Relaxed structures from a DFT study of these cases:
- tetrakis(dimethylamido)zirconium adsorbed on a full inhibitor layer of acetic acid (bound by AcOH → C2H3O2* + ½ H2; 6.7 per nm²) on bare Cu(111)
- the reaction Zr(NMe2)4 → C8H23N4Zr* + H* (by C-H scission; Zr(NMe2)4 = tetrakis(dimethylamido)zirconium) at a full inhibitor layer of acetic acid (bound by AcOH → C2H3O2* + ½ H2; 6.7 per nm²) on bare Cu(111)
- the reaction Zr(NMe2)4 → Zr(NMe2)3* + NMe2* (Zr(NMe2)4 = tetrakis(dimethylamido)zirconium) at a full inhibitor layer of acetic acid (bound by AcOH → C2H3O2* + ½ H2; 6.7 per nm²) on bare Cu(111)
- tetrakis(dimethylamido)zirconium adsorbed on a full inhibitor layer of acetic acid (bound by AcOH → C2H3O2* + ½ H2; 6.7 per nm²), less one molecule per cell, on bare Cu(111)
- the reaction Zr(NMe2)4 → Zr(NMe2)3* + NMe2* (Zr(NMe2)4 = tetrakis(dimethylamido)zirconium) at a full inhibitor layer of acetic acid (bound by AcOH → C2H3O2* + ½ H2; 6.7 per nm²), less one molecule per cell, on bare Cu(111)
- the reaction Zr(NMe2)4 → C8H23N4Zr* + H* (by C-H scission; Zr(NMe2)4 = tetrakis(dimethylamido)zirconium) at a full inhibitor layer of acetic acid (bound by AcOH → C2H3O2* + ½ H2; 6.7 per nm²), less one molecule per cell, on bare Cu(111)
- the reaction [C2H3O2]* + Zr(NMe2)4 → NMe2* + [C2H3O2]Zr(NMe2)3* (Zr(NMe2)4 = tetrakis(dimethylamido)zirconium) at a full inhibitor layer of acetic acid (bound by AcOH → C2H3O2* + ½ H2; 6.7 per nm²), less one molecule per cell, on bare Cu(111)

They can include metastable forms and reference structures, such as a clean host or a free molecule. Learned potentials proposed many of the starting structures, and made any amorphous part.

A slab (C28Cu108H54N4O20Zr), relaxed in r2SCAN+rVV10 with the first 54 atoms held:
215
Lattice="13.0813 0 0 -6.5407 11.3288 0 0 0 30" pbc="T T F"
Cu 2.907 0 6
Cu 7.267 0 6
Cu 11.628 0 6
Cu 0.727 1.259 6
Cu 5.087 1.259 6
Cu 9.448 1.259 6
Cu -1.454 2.518 6
Cu 2.907 2.518 6
Cu 7.267 2.518 6
Cu 0.727 3.776 6
Cu 5.087 3.776 6
Cu 9.448 3.776 6
Cu -1.454 5.035 6
Cu 2.907 5.035 6
Cu 7.267 5.035 6
Cu -3.634 6.294 6
Cu 0.727 6.294 6
Cu 5.087 6.294 6
Cu -1.454 7.553 6
Cu 2.907 7.553 6
Cu 7.267 7.553 6
Cu -3.634 8.811 6
Cu 0.727 8.811 6
Cu 5.087 8.811 6
Cu -5.814 10.07 6
Cu -1.453 10.07 6
Cu 2.907 10.07 6
Cu 1.454 0 8.056
Cu 5.814 0 8.056
Cu 10.174 0 8.056
Cu -0.727 1.259 8.056
Cu 3.634 1.259 8.056
Cu 7.994 1.259 8.056
Cu 1.454 2.518 8.056
Cu 5.814 2.518 8.056
Cu 10.174 2.518 8.056
Cu -0.727 3.776 8.056
Cu 3.634 3.776 8.056
Cu 7.994 3.776 8.056
Cu -2.907 5.035 8.056
Cu 1.454 5.035 8.056
Cu 5.814 5.035 8.056
Cu -0.727 6.294 8.056
Cu 3.634 6.294 8.056
Cu 7.994 6.294 8.056
Cu -2.907 7.553 8.056
Cu 1.454 7.553 8.056
Cu 5.814 7.553 8.056
Cu -5.087 8.811 8.056
Cu -0.727 8.811 8.056
Cu 3.634 8.811 8.056
Cu -2.907 10.07 8.056
Cu 1.454 10.07 8.056
Cu 5.814 10.07 8.056
Cu 2.173 8.793 10.043
Cu 4.339 0.009 10.074
Cu 8.687 0.007 10.091
Cu 10.903 1.241 10.11
Cu 2.161 1.261 10.135
Cu 4.355 2.499 10.098
Cu 8.697 2.511 10.086
Cu 10.91 3.745 10.14
Cu 2.167 3.777 10.149
Cu 6.554 3.752 10.102
Cu 4.345 4.988 10.13
Cu 8.697 5.027 10.128
Cu -2.2 6.253 10.125
Cu 2.151 6.256 10.131
Cu 6.518 6.259 10.081
Cu -0.019 7.519 10.099
Cu 4.347 7.534 10.088
Cu 8.729 7.533 10.072
Cu -2.181 8.797 10.05
Cu 6.523 8.814 10.082
Cu -4.383 10.062 10.117
Cu 0.004 10.096 10.07
Cu 4.367 10.055 10.111
Cu 6.561 1.264 10.161
Cu -0.005 2.487 10.2
Cu -0.014 4.998 10.158
Cu 6.536 11.317 10.18
Cu 7.261 7.525 12.003
Cu 2.844 7.612 12.049
Cu 0.694 8.844 12.028
Cu -1.435 10.073 12.01
Cu 2.86 10.096 12.041
Cu 5.122 1.201 12.11
Cu 9.372 1.273 12.056
Cu 2.956 2.519 12.131
Cu 5.162 3.682 12.095
Cu 9.366 3.726 12.082
Cu 5.079 6.27 12.091
Cu -1.474 7.559 12.097
Cu -3.614 8.792 12.062
Cu 5.059 8.771 12.136
Cu -3.581 11.293 12.118
Cu 11.559 2.474 12.218
Cu 0.738 3.758 12.206
Cu -1.522 5 12.185
Cu 7.229 5.028 12.162
Cu 2.943 5.087 12.225
Cu 9.368 6.234 12.184
Cu 0.67 6.318 12.179
Cu 7.264 9.985 12.203
Cu 5.025 11.283 12.173
Cu 0.759 1.187 12.253
Cu 0.705 11.319 12.301
O -2.493 8.268 13.765
O 5.848 3.23 13.937
O 3.056 2.831 14.041
O 2.721 7.774 13.966
O 5.368 8.27 14.031
O 1.021 3.764 14.146
O -1.466 5.189 14.128
O 6.741 5.248 14.106
O 3.498 5.681 14.126
O 0.349 6.501 14.122
O 7.388 9.229 14.096
O -3.495 11.124 14.053
O 4.985 11.312 14.119
O 1.072 0.844 14.197
O 11.469 2.227 14.151
O 9.14 6.628 14.175
N 0.693 10.978 14.217
Cu 6.465 1.399 14.36
H -1.22 10.094 14.42
H 9.196 0.341 14.509
H 0.147 8.941 14.509
C 6.19 4.259 14.636
C 3.13 6.787 14.628
C -3.198 7.549 14.564
C 6.44 8.575 14.62
C 2.066 0.255 14.702
C 11.568 1.1 14.713
C 2.078 3.323 14.668
C -0.553 5.836 14.705
H 2.464 9.903 14.657
C -0.197 9.953 14.77
C 2.004 10.877 14.863
O 8.155 2.399 15.29
H 10.405 3.891 15.684
H 8.94 4.824 15.757
H 7.217 7.134 15.914
H -0.203 10.029 15.864
O 5.078 1.327 16.012
C -3.095 7.915 16.011
C 6.621 8.044 16.014
H 1.898 10.985 15.951
C 5.851 4.294 16.09
C 3.141 6.96 16.12
H -3.636 8.853 16.14
C 2.07 0.038 16.188
C 11.703 1.072 16.202
C 2.203 3.4 16.163
H 4.774 4.154 16.178
C -0.523 5.824 16.209
C 8.736 2.773 16.324
C 9.507 4.056 16.287
H -2.055 8.11 16.27
H 2.385 4.439 16.442
H 3.392 7.992 16.359
H -5.099 10.498 16.386
H 12.403 0.287 16.483
H 3.039 2.786 16.488
H 0.112 4.991 16.514
H 6.155 5.24 16.529
H 2.129 6.772 16.486
H 5.663 7.796 16.458
H -3.461 11.178 16.54
H -1.044 2.038 16.578
H 1.274 3.082 16.636
H 6.325 3.467 16.612
H -1.513 5.661 16.623
H 3.829 6.271 16.605
H -0.094 6.749 16.593
H 10.741 0.831 16.665
H 1.63 0.882 16.713
H -3.521 7.15 16.656
H 7.161 8.739 16.652
C 5.48 1.017 17.146
H 9.783 4.382 17.289
O 6.602 0.441 17.353
O 8.744 2.129 17.436
H 4.835 9.874 17.891
H 3.662 1.687 18.128
H -0.708 9.636 18.07
C 4.656 1.325 18.375
H 3.245 9.243 18.369
H 0.145 8.233 18.744
C 4.071 9.886 18.687
Zr 8.173 0.58 18.8
H 12.055 0.781 18.849
H 4.588 0.435 19.004
H 5.187 2.08 18.962
C -0.253 9.237 18.977
N 3.592 11.217 18.958
C 11.172 0.73 19.506
N 0.777 10.119 19.462
H 10.814 1.754 19.647
H 8.935 3.421 19.604
H 4.531 9.426 19.577
H -1.05 9.085 19.724
N 7.739 1.864 20.352
H 11.521 0.361 20.484
C 8.316 3.188 20.472
H 7.534 3.961 20.541
H 1.827 8.581 20.487
C 1.377 9.571 20.665
H 2.166 10.227 21.045
H 6.446 0.572 21.382
H 8.939 3.28 21.375
C 6.883 1.567 21.482
H 0.632 9.447 21.467
H 6.058 2.293 21.562
H 7.435 1.606 22.433

A slab (C28Cu108H54N4O20Zr), relaxed in r2SCAN+rVV10 with the first 54 atoms held:
215
Lattice="13.0813 0 0 -6.5407 11.3288 0 0 0 30" pbc="T T F"
Cu 2.907 0 6
Cu 7.267 0 6
Cu 11.628 0 6
Cu 0.727 1.259 6
Cu 5.087 1.259 6
Cu 9.448 1.259 6
Cu -1.454 2.518 6
Cu 2.907 2.518 6
Cu 7.267 2.518 6
Cu 0.727 3.776 6
Cu 5.087 3.776 6
Cu 9.448 3.776 6
Cu -1.454 5.035 6
Cu 2.907 5.035 6
Cu 7.267 5.035 6
Cu -3.634 6.294 6
Cu 0.727 6.294 6
Cu 5.087 6.294 6
Cu -1.454 7.553 6
Cu 2.907 7.553 6
Cu 7.267 7.553 6
Cu -3.634 8.811 6
Cu 0.727 8.811 6
Cu 5.087 8.811 6
Cu -5.814 10.07 6
Cu -1.453 10.07 6
Cu 2.907 10.07 6
Cu 1.454 0 8.056
Cu 5.814 0 8.056
Cu 10.174 0 8.056
Cu -0.727 1.259 8.056
Cu 3.634 1.259 8.056
Cu 7.994 1.259 8.056
Cu 1.454 2.518 8.056
Cu 5.814 2.518 8.056
Cu 10.174 2.518 8.056
Cu -0.727 3.776 8.056
Cu 3.634 3.776 8.056
Cu 7.994 3.776 8.056
Cu -2.907 5.035 8.056
Cu 1.454 5.035 8.056
Cu 5.814 5.035 8.056
Cu -0.727 6.294 8.056
Cu 3.634 6.294 8.056
Cu 7.994 6.294 8.056
Cu -2.907 7.553 8.056
Cu 1.454 7.553 8.056
Cu 5.814 7.553 8.056
Cu -5.087 8.811 8.056
Cu -0.727 8.811 8.056
Cu 3.634 8.811 8.056
Cu -2.907 10.07 8.056
Cu 1.454 10.07 8.056
Cu 5.814 10.07 8.056
Cu 2.143 8.819 10.037
Cu 6.531 1.248 10.104
Cu 10.884 1.224 10.105
Cu 0.019 2.501 10.12
Cu 4.343 2.5 10.127
Cu 8.732 2.49 10.134
Cu 2.177 3.756 10.129
Cu 6.545 3.763 10.136
Cu 10.883 3.774 10.121
Cu 4.353 4.998 10.086
Cu 8.71 5.012 10.145
Cu -2.187 6.265 10.108
Cu 2.15 6.256 10.087
Cu 6.524 6.268 10.107
Cu 0.021 7.543 10.116
Cu 4.347 7.534 10.061
Cu 8.714 7.536 10.064
Cu -2.156 8.813 10.088
Cu 6.518 8.806 10.081
Cu -0.001 10.042 10.1
Cu 4.342 10.047 10.13
Cu -4.385 10.059 10.092
Cu -2.192 11.297 10.115
Cu 2.155 11.317 10.12
Cu 6.524 11.313 10.149
Cu 2.179 1.244 10.152
Cu -0.006 5.039 10.165
Cu 11.607 2.483 12.049
Cu 2.845 7.574 11.953
Cu 5.029 1.228 12.088
Cu 7.262 2.485 12.12
Cu 5.093 3.75 12.134
Cu 2.898 5.056 12.119
Cu -3.623 6.319 12.117
Cu 5.039 6.296 12.08
Cu -1.442 7.544 12.07
Cu 7.278 7.556 12.06
Cu 5.057 8.745 12.123
Cu -3.56 8.786 12.059
Cu 2.818 10.008 12.092
Cu 7.268 9.991 12.143
Cu -3.64 11.251 12.139
Cu 0.694 11.268 12.109
Cu 0.688 1.207 12.199
Cu 9.44 1.166 12.195
Cu 2.876 2.515 12.205
Cu 9.435 3.737 12.19
Cu 0.706 3.77 12.159
Cu -1.474 5.019 12.193
Cu 7.241 5.089 12.197
Cu 0.69 6.368 12.238
Cu -1.388 9.966 12.182
Cu 5.061 11.272 12.182
O 2.359 8.654 13.583
O 3.825 5.746 13.861
O -0.2 10.591 13.86
O 5.057 1.088 14.018
O 7.369 2.42 14.05
O 7.315 9.005 13.972
O 9.362 0.61 14.144
O 0.969 4.009 14.078
O 5.177 3.983 14.088
O 9.203 6.639 14.058
O 1.093 6.896 14.14
O 5.182 8.351 14.1
O -3.83 11.095 14.068
O 4.89 11.096 14.148
O 0.791 0.915 14.151
H -1.296 2.483 14.228
O 2.819 2.765 14.182
O 9.218 3.668 14.16
O -1.488 5.021 14.22
O 7.195 5.703 14.173
Cu -1.807 6.948 14.416
C 1.911 7.803 14.426
C 5.798 0.233 14.525
C 4.585 4.969 14.553
C 6.259 8.721 14.623
C 10.357 0.085 14.718
C 1.774 0.337 14.685
C 8.275 3.008 14.682
C 1.921 3.465 14.705
C 8.233 6.151 14.712
C -1.347 2.868 15.249
C -1.332 4.356 15.281
H -2.43 9.755 15.346
H -0.061 9.052 15.647
H 10.803 2.531 15.699
H 3.57 7.891 15.673
H -0.514 2.453 15.81
C 2.489 7.893 15.804
H -3.713 8.677 15.774
C 6.056 0.338 15.997
C 4.787 5.326 15.996
H 5.428 6.207 16.014
N -1.78 7.883 16.098
C 6.325 8.882 16.117
C -2.716 8.998 16.079
C 1.864 0.342 16.188
C 8.221 2.916 16.182
C 1.949 3.702 16.194
C 8.389 6.114 16.202
C 3.731 11.168 16.204
H 0.495 11.265 16.248
H 5.971 1.382 16.283
H 2.204 8.834 16.274
H 6.213 9.948 16.318
H 1.721 4.749 16.396
O -1.22 4.927 16.408
H 9.195 5.417 16.435
H 2.169 7.06 16.423
C -0.466 8.404 16.429
H 3.989 10.134 16.414
H 2.746 0.919 16.47
H 8.227 1.867 16.468
H 7.28 3.345 16.529
H 5.277 4.51 16.523
H 3.85 5.585 16.479
H 0.238 7.575 16.542
H 7.292 8.577 16.508
H -1.239 11.095 16.539
H 9.278 0.054 16.588
H 0.975 0.781 16.639
H 2.905 3.41 16.621
H 8.703 7.089 16.563
H 5.525 8.344 16.623
H -4.539 10.657 16.556
H 11 0.47 16.719
H 1.161 3.121 16.674
H 9.05 3.426 16.657
H 7.486 5.793 16.711
H -2.772 9.474 17.07
H -0.487 8.995 17.366
H 11.13 3.266 17.832
Zr -1.491 6.438 17.961
H 1.201 8.235 18.608
H 2.415 6.955 18.749
H 8.719 7.331 18.678
H -4.137 9.095 18.707
H 9.662 3.015 18.8
C 10.654 3.494 18.783
N 0.409 6.289 18.784
N -2.518 4.924 19.003
H 0.087 4.227 19.096
H 1.787 4.713 19.056
C 1.417 7.279 19.086
N -2.393 7.939 19.097
C -3.822 8.145 19.168
C 0.781 5.018 19.383
H -1.903 9.962 19.508
H 11.24 3.006 19.581
H -0.628 8.783 19.872
C -1.707 8.941 19.882
H 1.494 7.458 20.17
H -4.17 8.174 20.213
H 8.86 4.768 20.263
C 9.902 5.125 20.283
H 0.797 5.07 20.482
H -3.174 6.172 20.571
H -2.035 8.922 20.934
H 10.412 4.556 21.077

A slab (C26Cu108H51N4O18Zr), relaxed in r2SCAN+rVV10 with the first 54 atoms held:
208
Lattice="13.0813 0 0 -6.5407 11.3288 0 0 0 30" pbc="T T F"
Cu 2.907 0 6
Cu 7.267 0 6
Cu 11.628 0 6
Cu 0.727 1.259 6
Cu 5.087 1.259 6
Cu 9.448 1.259 6
Cu -1.454 2.518 6
Cu 2.907 2.518 6
Cu 7.267 2.518 6
Cu 0.727 3.776 6
Cu 5.087 3.776 6
Cu 9.448 3.776 6
Cu -1.454 5.035 6
Cu 2.907 5.035 6
Cu 7.267 5.035 6
Cu -3.634 6.294 6
Cu 0.727 6.294 6
Cu 5.087 6.294 6
Cu -1.454 7.553 6
Cu 2.907 7.553 6
Cu 7.267 7.553 6
Cu -3.634 8.811 6
Cu 0.727 8.811 6
Cu 5.087 8.811 6
Cu -5.814 10.07 6
Cu -1.453 10.07 6
Cu 2.907 10.07 6
Cu 1.454 0 8.056
Cu 5.814 0 8.056
Cu 10.174 0 8.056
Cu -0.727 1.259 8.056
Cu 3.634 1.259 8.056
Cu 7.994 1.259 8.056
Cu 1.454 2.518 8.056
Cu 5.814 2.518 8.056
Cu 10.174 2.518 8.056
Cu -0.727 3.776 8.056
Cu 3.634 3.776 8.056
Cu 7.994 3.776 8.056
Cu -2.907 5.035 8.056
Cu 1.454 5.035 8.056
Cu 5.814 5.035 8.056
Cu -0.727 6.294 8.056
Cu 3.634 6.294 8.056
Cu 7.994 6.294 8.056
Cu -2.907 7.553 8.056
Cu 1.454 7.553 8.056
Cu 5.814 7.553 8.056
Cu -5.087 8.811 8.056
Cu -0.727 8.811 8.056
Cu 3.634 8.811 8.056
Cu -2.907 10.07 8.056
Cu 1.454 10.07 8.056
Cu 5.814 10.07 8.056
Cu 6.511 1.24 10.07
Cu 10.892 1.24 10.083
Cu 0.017 2.499 10.128
Cu 4.345 2.497 10.147
Cu 8.73 2.508 10.079
Cu 2.162 3.742 10.091
Cu 6.537 3.746 10.079
Cu 10.883 3.777 10.132
Cu -0.019 5.006 10.127
Cu 4.365 5.02 10.082
Cu 8.695 4.998 10.107
Cu -2.183 6.277 10.077
Cu 2.158 6.294 10.096
Cu 6.523 6.286 10.129
Cu -0.008 7.537 10.058
Cu 8.695 7.555 10.089
Cu -2.206 8.805 10.13
Cu 2.192 8.799 10.086
Cu 4.35 10.038 10.116
Cu -0.029 10.054 10.062
Cu -6.515 11.306 10.132
Cu -2.207 11.315 10.134
Cu 2.181 11.308 10.09
Cu 2.181 1.25 10.157
Cu 4.351 7.538 10.153
Cu 6.533 8.794 10.165
Cu -4.377 10.05 10.178
Cu 7.284 2.447 12.039
Cu 2.897 5.038 12.016
Cu 9.439 6.249 12.022
Cu 0.723 8.817 12.021
Cu 0.706 11.282 12.039
Cu 11.609 0.009 12.076
Cu 9.487 1.244 12.111
Cu 11.62 2.491 12.087
Cu 5.12 3.76 12.107
Cu 7.269 4.978 12.126
Cu 0.706 6.293 12.11
Cu -1.449 7.527 12.07
Cu -1.434 10.041 12.146
Cu 5.106 1.248 12.177
Cu 0.702 1.262 12.205
Cu 2.924 2.557 12.2
Cu 0.699 3.785 12.182
Cu 9.447 3.761 12.22
Cu -1.514 4.991 12.197
Cu 5.021 6.29 12.176
Cu 2.845 7.533 12.17
Cu 7.27 7.48 12.178
Cu -3.624 8.754 12.195
Cu 5.052 8.817 12.182
Cu 7.231 10.038 12.245
Cu 2.877 10.074 12.163
Cu -3.638 11.314 12.177
O 8.263 1.619 13.731
O 6.234 4.212 13.829
O -0.342 7.145 13.765
O 2.829 0.069 14.12
O 5.415 1.098 14.123
O 0.961 1.306 14.147
O 3.112 3.288 14.085
O 1.117 4.32 14.066
O 7.702 7.02 14.09
O 2.492 7.668 14.108
O -3.453 8.177 14.097
O 5.045 8.907 14.137
O 2.338 9.912 14.065
O -1.006 10.182 14.053
O 9.149 3.604 14.247
O -1.618 5.362 14.191
O 4.94 6.005 14.162
O 7.08 9.823 14.227
H 10.83 1.584 14.62
C 8.556 2.555 14.57
C 2.2 3.981 14.624
C 5.653 5.075 14.586
C -0.915 6.322 14.569
C 1.891 0.661 14.711
C 8.746 7.468 14.652
C 2.38 8.793 14.661
C -1.074 11.29 14.662
C 6.064 9.303 14.76
H 12.084 0.441 15.031
C 11.16 0.89 15.411
H 10.399 0.113 15.51
H -1.503 3.535 15.808
H 2.8 5.527 15.903
H 7.03 2.245 15.967
C 8.12 2.295 15.975
H 0.017 2.658 16.003
C 2.437 4.5 16.014
C -0.69 6.588 16.025
C 5.873 4.913 16.059
H 9.423 6.064 16.056
C 8.972 7.06 16.082
C 1.89 0.632 16.214
H 0.384 6.554 16.209
H -1.027 7.603 16.245
C 2.238 8.829 16.158
C -1.048 11.215 16.165
H 8.491 1.314 16.28
H 6.946 4.948 16.25
C 6.036 9.152 16.259
H 5.518 3.928 16.366
H 1.172 8.891 16.392
C -0.962 2.834 16.459
H 3.189 3.912 16.533
H 5.662 8.159 16.51
H -1.639 10.362 16.495
H -0.016 11.06 16.486
H 0.871 0.67 16.595
H 5.117 0.807 16.61
H 2.423 1.515 16.579
H 1.505 4.519 16.577
H 5.36 5.69 16.62
H 8.028 6.992 16.618
H -3.429 7.746 16.582
H 2.642 7.923 16.606
H 2.724 9.713 16.571
H -4.133 11.073 16.574
N 11.37 1.598 16.653
H 8.468 3.063 16.659
H -1.205 5.866 16.652
H 7.021 9.315 16.69
H 5.337 9.884 16.672
H -0.789 3.336 17.428
H 10.096 4.503 17.56
H 8.574 4.718 18.44
H 1.161 10.461 18.467
Zr 10.841 1.49 18.62
C 9.647 4.49 18.555
H -6.33 11.046 18.605
H 7.834 0.881 18.712
H 3.187 9.047 18.87
N 3.1 11.161 18.95
H -2.994 5.315 19.137
C 1.66 11.241 19.063
N 9.86 3.211 19.183
H 1.447 0.757 19.321
H 4.688 9.847 19.363
C 3.598 9.893 19.44
C 0.467 0.286 19.504
N -0.558 1.256 19.811
H 1.321 11.112 20.104
H -5.939 10.891 20.324
H 8.155 3.265 20.446
C 9.245 3.123 20.491
H 3.334 9.731 20.497
H 9.423 2.136 20.939
H 0.715 2.568 20.883
C -0.232 2.016 20.996
H -1.014 2.747 21.216
H 9.647 3.873 21.19
H -0.12 1.366 21.879

A slab (C26Cu108H51N4O18Zr), relaxed in r2SCAN+rVV10 with the first 54 atoms held:
208
Lattice="13.0813 0 0 -6.5407 11.3288 0 0 0 30" pbc="T T F"
Cu 2.907 0 6
Cu 7.267 0 6
Cu 11.628 0 6
Cu 0.727 1.259 6
Cu 5.087 1.259 6
Cu 9.448 1.259 6
Cu -1.454 2.518 6
Cu 2.907 2.518 6
Cu 7.267 2.518 6
Cu 0.727 3.776 6
Cu 5.087 3.776 6
Cu 9.448 3.776 6
Cu -1.454 5.035 6
Cu 2.907 5.035 6
Cu 7.267 5.035 6
Cu -3.634 6.294 6
Cu 0.727 6.294 6
Cu 5.087 6.294 6
Cu -1.454 7.553 6
Cu 2.907 7.553 6
Cu 7.267 7.553 6
Cu -3.634 8.811 6
Cu 0.727 8.811 6
Cu 5.087 8.811 6
Cu -5.814 10.07 6
Cu -1.453 10.07 6
Cu 2.907 10.07 6
Cu 1.454 0 8.056
Cu 5.814 0 8.056
Cu 10.174 0 8.056
Cu -0.727 1.259 8.056
Cu 3.634 1.259 8.056
Cu 7.994 1.259 8.056
Cu 1.454 2.518 8.056
Cu 5.814 2.518 8.056
Cu 10.174 2.518 8.056
Cu -0.727 3.776 8.056
Cu 3.634 3.776 8.056
Cu 7.994 3.776 8.056
Cu -2.907 5.035 8.056
Cu 1.454 5.035 8.056
Cu 5.814 5.035 8.056
Cu -0.727 6.294 8.056
Cu 3.634 6.294 8.056
Cu 7.994 6.294 8.056
Cu -2.907 7.553 8.056
Cu 1.454 7.553 8.056
Cu 5.814 7.553 8.056
Cu -5.087 8.811 8.056
Cu -0.727 8.811 8.056
Cu 3.634 8.811 8.056
Cu -2.907 10.07 8.056
Cu 1.454 10.07 8.056
Cu 5.814 10.07 8.056
Cu 6.503 1.234 10.064
Cu 10.89 1.239 10.076
Cu 0.014 2.496 10.127
Cu 4.338 2.497 10.144
Cu 8.727 2.507 10.076
Cu 2.152 3.74 10.091
Cu 6.531 3.741 10.071
Cu 10.879 3.774 10.13
Cu -0.029 5.006 10.128
Cu 4.366 5.019 10.085
Cu 8.701 5 10.116
Cu -2.2 6.277 10.107
Cu 2.152 6.276 10.092
Cu 6.529 6.278 10.109
Cu -0.002 7.544 10.077
Cu 4.354 7.531 10.139
Cu 8.712 7.55 10.088
Cu -2.196 8.803 10.122
Cu 2.189 8.779 10.082
Cu 6.532 8.793 10.143
Cu -0.021 10.045 10.072
Cu 4.347 10.039 10.09
Cu -6.513 11.3 10.128
Cu -2.21 11.312 10.131
Cu 2.173 11.307 10.077
Cu 2.177 1.248 10.151
Cu -4.377 10.045 10.168
Cu 7.272 2.446 12.03
Cu 2.908 5.017 12.02
Cu 0.702 11.309 12.033
Cu 11.608 0 12.06
Cu 9.484 1.227 12.101
Cu 11.613 2.486 12.082
Cu 5.102 3.761 12.116
Cu 7.243 4.949 12.101
Cu 0.704 6.284 12.114
Cu 9.405 6.254 12.09
Cu -1.433 7.538 12.082
Cu 2.875 7.473 12.148
Cu 7.265 7.511 12.123
Cu 0.755 8.832 12.076
Cu -1.421 10.056 12.14
Cu 2.899 10.059 12.11
Cu 0.691 1.246 12.204
Cu 5.092 1.256 12.176
Cu 2.903 2.547 12.193
Cu 9.435 3.736 12.222
Cu 0.685 3.782 12.189
Cu -1.532 4.992 12.194
Cu 5.063 6.296 12.175
Cu -3.585 8.782 12.181
Cu 5.042 8.82 12.152
Cu 7.233 10.011 12.247
Cu -3.65 11.318 12.171
O 8.27 1.536 13.73
O 6.21 4.197 13.843
O -0.319 7.111 13.801
O 1.887 9.595 13.84
O 8.197 6.744 13.852
O 2.788 0.021 14.116
O 5.36 1.117 14.128
O 3.075 3.279 14.077
O 1.058 4.269 14.101
O 2.573 7.483 14.132
O -3.384 8.38 14.15
O 4.876 9.145 14.096
O -1.052 10.202 14.051
O 0.902 1.229 14.159
O -1.674 5.375 14.184
O 5.155 6.14 14.18
O 7.059 9.608 14.237
O 9.105 3.543 14.251
H 10.859 1.681 14.552
C 8.521 2.486 14.567
C 2.158 3.953 14.634
C 5.741 5.12 14.6
C -0.954 6.316 14.582
C -4.142 7.49 14.589
C 2.206 8.592 14.574
C 1.838 0.583 14.714
C 5.94 9.328 14.747
C -1.14 11.305 14.663
H 12.046 0.485 15.005
H 10.339 0.236 15.444
C 11.135 0.979 15.354
H -1.402 3.585 15.723
H 6.95 2.192 15.911
H 2.854 5.484 15.887
C 8.04 2.23 15.959
H 0.07 2.662 16.047
C 2.432 4.481 16.016
C -0.8 6.59 16.047
C 5.936 4.932 16.074
C 8.886 7.215 16.061
C 2.079 8.801 16.053
C 1.826 0.505 16.215
H 9.272 6.208 16.227
H -1.124 7.615 16.24
C 5.835 9.186 16.244
C -1.157 11.223 16.166
H 8.386 1.246 16.281
H 7.008 4.921 16.279
H 0.26 6.529 16.299
H 1.023 8.958 16.285
H 2.617 9.705 16.344
C -0.932 2.885 16.427
H 5.538 3.96 16.367
H 7.848 7.227 16.393
H 3.156 3.859 16.538
H 5.467 8.183 16.468
H -1.767 10.373 16.47
H -4.217 10.923 16.545
H -0.138 11.057 16.522
H 0.808 0.55 16.6
H 5.003 0.814 16.605
H 2.381 1.36 16.612
N 11.346 1.683 16.598
H 1.51 4.562 16.589
H 5.452 5.724 16.641
H -3.61 7.94 16.622
H 2.456 7.944 16.607
H 5.093 9.894 16.619
H 8.366 2.994 16.656
H -1.371 5.89 16.651
H 6.789 9.362 16.735
H 9.909 4.388 17.338
H -0.814 3.412 17.392
H 8.502 4.771 18.345
C 9.567 4.48 18.372
H 1.156 10.454 18.449
Zr 10.822 1.537 18.548
H 0.934 2.068 18.485
H 3.297 9.124 18.694
H 7.759 0.865 18.79
H -2.972 5.322 18.834
N 3.074 11.221 18.915
N 9.769 3.243 19.082
C 1.636 11.224 19.073
H 4.743 9.985 19.243
C 3.652 9.955 19.32
C 0.807 1.672 19.494
H 1.469 0.795 19.589
N -0.574 1.338 19.743
H 1.337 11.017 20.114
H 1.178 2.43 20.202
H 3.398 9.704 20.363
C 9.345 3.336 20.463
H 8.267 3.548 20.546
H 9.524 2.392 20.991
H 9.878 4.127 21.014
C 12.305 0.9 21.108
H 11.254 0.646 21.287
H 6.353 11.327 21.34
H -0.491 1.671 21.84
